Relaxed surfaces of CrIn2SnAs4 (I-42m)

Miller indices refer to the conventional cell with roughly a = 6.0 Å, c = 11.7 Å. A slab's termination, or an adsorbate's site, needn't be the most stable one. Unless it was free, the lattice is the bulk crystal's, which may come from another functional.

A (112) slab (12 As, 3 Cr, 6 In and 3 Sn atoms, net moment 10 μB), relaxed in r2SCAN+rVV10 with the first 8 atoms held:
24
Lattice="7.2575 0 0 0 8.604 0 0 0 22.24" pbc="T T F"
Sn 4.707 0 10.635
In 1.079 2.151 10.635
Cr 4.707 4.302 10.635
In 1.079 6.453 10.635
As 5.82 2.222 11.454
As 2.362 4.302 11.491
As 5.82 6.382 11.454
As 2.277 0 11.605
Sn 0.086 4.302 6.552
Cr 0.081 0 7.659
In 3.595 2.274 7.8
In 3.595 6.33 7.8
As 4.876 0 7.988
As 1.049 2.236 7.96
As 1.049 6.368 7.96
As 5.158 4.302 8.153
Cr 2.322 0 14.067
In 5.85 2.249 14.134
Sn 2.159 4.302 14.132
In 5.85 6.355 14.134
As 0.025 0 14.536
As 3.308 2.042 14.938
As 3.308 6.562 14.938
As 7.052 4.302 15.271

A (110) slab (12 As, 3 Cr, 6 In and 3 Sn atoms, net moment 12 μB), relaxed in r2SCAN+rVV10 with the first 8 atoms held:
24
Lattice="7.2575 0 0 -2.1573 6.9294 0 0 0 25.1661" pbc="T T F"
Sn 0 0 11.472
As 2.43 0.971 11.472
Cr 2.55 3.465 11.472
As 4.896 4.321 11.472
In 3.629 0 13.623
In -1.079 3.465 13.623
As 1.437 4.284 13.552
As 6.145 0.819 13.694
As 2.473 0.864 6.957
As 5.01 4.312 6.957
Sn 2.758 3.312 7.64
Cr -1.803 6.668 7.623
In 3.564 0.09 9.225
In 6.074 3.5 9.225
As 6.122 0.836 9.276
As 1.313 4.375 9.497
As 2.24 0.837 15.712
As 4.967 4.542 15.712
Sn 2.576 3.445 15.776
Cr 7.064 0.142 15.965
In -0.786 3.205 17.382
In 1.807 6.727 17.382
As 1.557 4.196 18.066
As 6.178 0.795 18.219

A (102) slab (20 As, 5 Cr, 10 In and 5 Sn atoms, net moment 20 μB), relaxed in r2SCAN+rVV10:
40
Lattice="6.0839 0 0 0 16.8734 0 0 0 22.9542" pbc="T T F"
As 1.537 1.826 6.939
As 1.747 10.186 6.915
As 1.332 14.362 7.098
As 1.642 5.997 7.151
Cr 0.345 12.173 7.59
In 0.223 16.609 7.743
Sn 0.361 3.868 7.899
In 0.367 8.18 7.855
Cr 2.729 1.888 9.176
Sn 2.988 10.369 9.187
As 4.545 12.496 9.164
In 2.816 14.527 9.256
In 3.031 6.064 9.439
As 4.27 16.756 9.384
As 4.401 3.797 9.503
As 4.519 8.257 9.594
As 1.473 10.173 11.343
In 6.014 12.35 11.34
As 1.476 1.709 11.376
Cr 0.061 8.099 11.477
Sn 5.873 16.535 11.477
In 6.014 3.848 11.614
As 1.473 6.025 11.611
As 1.476 14.488 11.578
As 4.519 7.94 13.36
In 3.031 10.133 13.515
As 4.401 12.401 13.452
As 4.27 16.315 13.57
In 2.816 1.671 13.698
As 4.545 3.701 13.79
Sn 2.988 5.828 13.768
Cr 2.729 14.31 13.778
In 0.367 8.017 15.099
Sn 0.361 12.329 15.055
In 0.223 16.462 15.211
Cr 0.345 4.025 15.364
As 1.642 10.2 15.803
As 1.332 1.836 15.856
As 1.747 6.011 16.039
As 1.537 14.372 16.016

A (111) slab (24 As, 6 Cr, 12 In and 6 Sn atoms, net moment 20 μB), relaxed in r2SCAN+rVV10 with the first 19 atoms held:
48
Lattice="8.604 0 0 -4.302 12.4564 0 0 0 26.0414" pbc="T T F"
As 0 3.421 10.797
Cr 0 10.971 11.207
Sn 4.302 10.971 11.207
As -2.08 12.267 11.684
As 2.08 12.267 11.684
In -2.151 7.485 12.217
In 2.151 7.485 12.217
As 0 8.956 12.682
As 4.302 8.906 12.815
Cr 0 4 13.226
Sn 4.302 4 13.226
As 2.08 5.296 13.703
As 6.524 5.296 13.703
In 2.151 0.514 14.235
In 6.453 0.514 14.235
As 0 1.984 14.701
As 4.302 1.935 14.834
Sn 0 9.485 15.245
Cr 4.302 9.485 15.245
Sn 4.302 0.27 6.879
As 2.108 1.64 7.508
As 6.495 1.64 7.508
Cr 0 0.475 7.903
As 4.302 10.51 8.597
As 0 10.677 8.688
Sn 0 5.199 8.763
In -2.055 9.12 8.78
In 2.055 9.12 8.78
Cr 4.302 5.554 9.607
As -2.107 6.707 9.663
As 2.107 6.707 9.663
In 2.113 1.954 10.105
In 6.491 1.954 10.105
As 4.302 3.329 10.708
As -2.233 10.788 15.741
As 2.233 10.788 15.741
In -2.095 6.114 16.264
In 2.095 6.114 16.264
As 4.302 7.563 16.56
As 0 7.562 16.993
Cr 4.302 2.823 17.163
Sn 0 2.77 17.263
As 2.252 3.991 17.836
As 6.352 3.991 17.836
In -2.109 12.322 17.859
In 2.109 12.322 17.859
As 4.302 1.032 18.83
As 0 0.748 18.967

A (213) slab (20 As, 5 Cr, 10 In and 5 Sn atoms, net moment 17.2 μB), relaxed in r2SCAN+rVV10 with the first 15 atoms held:
40
Lattice="7.2575 0 0 2.5501 13.3629 0 0 0 25.1513" pbc="T T F"
In 5.786 0.281 10.516
As 2.362 11.344 10.785
Sn 2.157 2.358 11.074
As 3.27 0 11.289
In 5.786 4.436 11.632
As 6.985 2.107 12.011
Cr 2.157 6.513 12.189
As 3.27 4.292 12.441
In 5.786 8.591 12.747
As 7.069 6.291 13.016
Sn 2.157 10.668 13.305
As 3.27 8.31 13.52
In 5.786 12.745 13.862
As 6.985 10.416 14.242
Cr 6.865 1.46 14.42
As 6.108 12.271 7.825
As 5.431 0.48 7.869
In 1.071 0.286 8.073
Sn 4.667 7.5 8.332
Cr 4.683 2.834 8.409
As 2.146 2.822 8.472
In 8.209 5.127 8.883
As 5.641 5.068 9.042
As 2.379 7.128 9.757
In 8.2 9.312 9.903
Cr 4.82 11.607 9.857
As 5.633 9.247 10.169
As 3.272 12.621 14.656
In 3.275 3.524 15.039
As 4.562 1.142 15.343
Sn 6.867 5.575 15.561
As 0.722 3.178 15.691
In 3.336 7.575 16.102
As 4.495 5.256 16.618
Cr 7.038 9.598 16.574
In 3.182 11.305 16.935
As 8.059 7.459 16.985
Sn 6.203 12.925 17.338
As 4.827 9.368 17.498
As 8.066 11.211 18.082

A (211) slab (16 As, 4 Cr, 8 In and 4 Sn atoms, net moment 12 μB), relaxed in r2SCAN+rVV10 with the first 12 atoms held:
32
Lattice="7.2575 0 0 -0.3928 11.2492 0 0 0 24.6048" pbc="T T F"
As 1.044 6.441 10.562
In 5.786 7.225 10.81
As 7.137 2.305 11.101
Sn 4.707 3.201 11.472
As 5.752 9.697 11.756
In 3.236 10.427 12.135
As 4.503 5.612 12.47
Cr 2.157 6.403 12.797
As 3.595 1.595 13.212
In 1.079 2.379 13.46
As 2.037 8.707 13.751
Sn 6.865 9.604 14.122
As 6.717 3.296 7.325
As 6.517 0.963 7.867
Cr 4.907 4.904 7.972
As 4.712 7.308 8.423
Sn 2.13 7.889 8.551
In 4.063 0.766 8.783
As 3.435 3.306 9.159
In 0.886 4.06 9.421
As 1.931 10.334 9.811
Cr 7.235 0.053 10.056
As 1.196 4.851 14.391
In 5.915 5.677 14.732
As 6.961 0.802 15.109
Cr 4.591 1.58 15.532
In 3.633 9.217 15.782
As 5.945 8.011 15.979
As 4.966 3.776 16.298
In 1.782 1.316 16.626
Sn 2.377 4.155 16.757
As 3.458 11.225 17.355

A (114) slab (20 As, 5 Cr, 10 In and 5 Sn atoms, net moment 18 μB), relaxed in r2SCAN+rVV10 with the first 16 atoms held:
40
Lattice="8.604 0 0 4.302 10.4015 0 0 0 25.2184" pbc="T T F"
As 6.524 7.619 10.73
As 10.684 7.619 10.73
In 6.453 10.265 10.796
In 10.755 10.265 10.796
As 4.302 0.788 12.031
Cr 4.302 3.284 12.005
Sn 8.604 3.284 12.005
As 8.604 0.67 12.111
As 2.222 4.061 13.148
As 6.382 4.061 13.148
In 6.453 6.706 13.214
In 10.755 6.706 13.214
As 4.302 7.631 14.448
Cr 4.302 10.127 14.422
Sn 8.604 10.127 14.422
As 8.604 7.513 14.528
Sn 8.882 10.107 6.744
As 3.463 7.767 7.041
As 9.682 7.566 7.418
Cr 4.396 10.028 7.656
As 2.371 0.504 8.213
As 6.548 0.679 8.271
In 2.244 3.023 8.785
In 6.463 3.174 8.86
Sn 4.265 7.004 9.449
Cr 8.668 6.885 9.512
As 8.69 4.352 9.552
As 4.306 4.34 9.698
As 2.11 0.669 15.424
As 6.498 0.668 15.418
In 2.136 3.356 15.705
In 6.479 3.354 15.71
Sn 4.3 6.321 16.848
Cr 8.602 6.599 16.831
As 8.61 4.211 16.997
As 4.307 3.758 17.119
In 5.73 9.436 17.316
In 11.485 9.436 17.312
As 6.541 7.11 18.099
As 10.663 7.114 18.097
